Relaxed structures: Mn2NiO8

Sheets with different numbers of (0001) layers were taken from layered Mn2NiO8, stacked as in the bulk. Indices refer to the conventional cell of the ordered crystal (P-3). Each sheet stands free in vacuum, and its atoms and in-plane lattice relaxed.

Mn2NiO8 (P-3), spin-polarized, relaxed in rVV10:
{"group": "P-3", "cell": {"a": 4.952, "c": 6.814}, "sites": [["Mn", "2d", "1/3", "2/3", 0.2521], ["Ni", "1a", 0, 0, 0], ["O", "2d", "1/3", "2/3", 0.4854], ["O", "6g", 0.0384, 0.3377, 0.1707]]}

A sheet of Mn2NiO8 (P-3), 1 layer, spin-polarized, relaxed in r2SCAN+rVV10:
11
Lattice="4.8673 0 0 -2.4336 4.2152 0 0 0 19.6136" pbc="T T F"
O 0 2.81 6.544
Mn 0 2.81 8.101
O 0.649 1.432 8.649
O -1.518 2.937 8.649
O 0.869 4.061 8.649
Ni 0 0 9.807
O 1.564 0.154 10.965
O 3.952 1.278 10.965
O 1.785 2.783 10.965
Mn 2.434 1.405 11.512
O 2.434 1.405 13.069

A sheet of Mn2NiO8 (P-3), 1 layer, spin-polarized, relaxed in rVV10:
11
Lattice="4.9218 0 0 -2.4609 4.2624 0 0 0 19.6136" pbc="T T F"
O 0 2.842 6.492
Mn 0 2.842 8.075
O 0.659 1.437 8.635
O -1.546 2.973 8.635
O 0.887 4.114 8.635
Ni 0 0 9.807
O 1.574 0.148 10.979
O 4.007 1.289 10.979
O 1.802 2.825 10.979
Mn 2.461 1.421 11.538
O 2.461 1.421 13.121

A sheet of Mn2NiO8 (P-3), 2 layers, spin-polarized, relaxed in r2SCAN+rVV10:
22
Lattice="4.88 0 0 -2.44 4.2262 0 0 0 26.4201" pbc="T T F"
O 0 2.817 6.554
Mn 0 2.817 8.111
O 0.645 1.437 8.657
O -1.518 2.949 8.657
O 0.873 4.066 8.657
Ni 0 0 9.813
O 1.565 0.162 10.967
O 3.957 1.275 10.967
O 1.798 2.79 10.967
Mn 2.44 1.409 11.511
O 2.44 1.409 13.074
O 0 2.817 13.346
Mn 0 2.817 14.909
O 0.642 1.437 15.454
O -1.517 2.951 15.454
O 0.875 4.064 15.454
Ni 0 0 16.607
O 1.567 0.16 17.763
O 3.958 1.277 17.763
O 1.795 2.79 17.763
Mn 2.44 1.409 18.309
O 2.44 1.409 19.866

A sheet of Mn2NiO8 (P-3), 2 layers, spin-polarized, relaxed in rVV10:
22
Lattice="4.9353 0 0 -2.4677 4.2741 0 0 0 26.4201" pbc="T T F"
O 0 2.849 6.475
Mn 0 2.849 8.058
O 0.654 1.442 8.616
O -1.546 2.986 8.616
O 0.892 4.12 8.616
Ni 0 0 9.785
O 1.574 0.157 10.952
O 4.012 1.285 10.952
O 1.817 2.832 10.952
Mn 2.468 1.425 11.508
O 2.468 1.425 13.097
O 0 2.849 13.323
Mn 0 2.849 14.912
O 0.651 1.442 15.468
O -1.544 2.989 15.468
O 0.893 4.117 15.468
Ni 0 0 16.635
O 1.576 0.155 17.804
O 4.013 1.288 17.804
O 1.813 2.832 17.804
Mn 2.468 1.425 18.362
O 2.468 1.425 19.945

A sheet of Mn2NiO8 (P-3), 3 layers, spin-polarized, relaxed in r2SCAN+rVV10:
33
Lattice="4.8827 0 0 -2.4413 4.2285 0 0 0 33.2266" pbc="T T F"
O 0 2.819 6.556
Mn 0 2.819 8.113
O 0.645 1.438 8.659
O -1.518 2.951 8.659
O 0.874 4.068 8.659
Ni 0 0 9.814
O 1.567 0.162 10.966
O 3.959 1.276 10.966
O 1.798 2.79 10.966
Mn 2.441 1.41 11.511
O 2.441 1.41 13.074
O 0 2.819 13.353
Mn 0 2.819 14.916
O 0.641 1.438 15.46
O -1.517 2.954 15.46
O 0.876 4.065 15.46
Ni 0 0 16.613
O 1.566 0.163 17.766
O 3.958 1.274 17.766
O 1.8 2.791 17.766
Mn 2.441 1.41 18.311
O 2.441 1.41 19.874
O 0 2.819 20.153
Mn 0 2.819 21.716
O 0.643 1.438 22.261
O -1.517 2.952 22.261
O 0.874 4.066 22.261
Ni 0 0 23.413
O 1.567 0.161 24.568
O 3.96 1.277 24.568
O 1.797 2.791 24.568
Mn 2.441 1.41 25.113
O 2.441 1.41 26.671

A sheet of Mn2NiO8 (P-3), 3 layers, spin-polarized, relaxed in rVV10:
33
Lattice="4.9406 0 0 -2.4703 4.2787 0 0 0 33.2266" pbc="T T F"
O 0 2.852 6.47
Mn 0 2.852 8.054
O 0.653 1.444 8.611
O -1.546 2.991 8.611
O 0.893 4.122 8.611
Ni 0 0 9.779
O 1.575 0.159 10.944
O 4.015 1.285 10.944
O 1.821 2.835 10.944
Mn 2.47 1.426 11.5
O 2.47 1.426 13.089
O 0 2.852 13.304
Mn 0 2.852 14.893
O 0.65 1.444 15.448
O -1.544 2.994 15.448
O 0.895 4.119 15.448
Ni 0 0 16.613
O 1.575 0.159 17.778
O 4.015 1.285 17.778
O 1.821 2.835 17.778
Mn 2.47 1.426 18.334
O 2.47 1.426 19.923
O 0 2.852 20.137
Mn 0 2.852 21.727
O 0.65 1.444 22.283
O -1.544 2.994 22.283
O 0.895 4.119 22.283
Ni 0 0 23.448
O 1.577 0.157 24.616
O 4.016 1.288 24.616
O 1.817 2.834 24.616
Mn 2.47 1.426 25.173
O 2.47 1.426 26.756
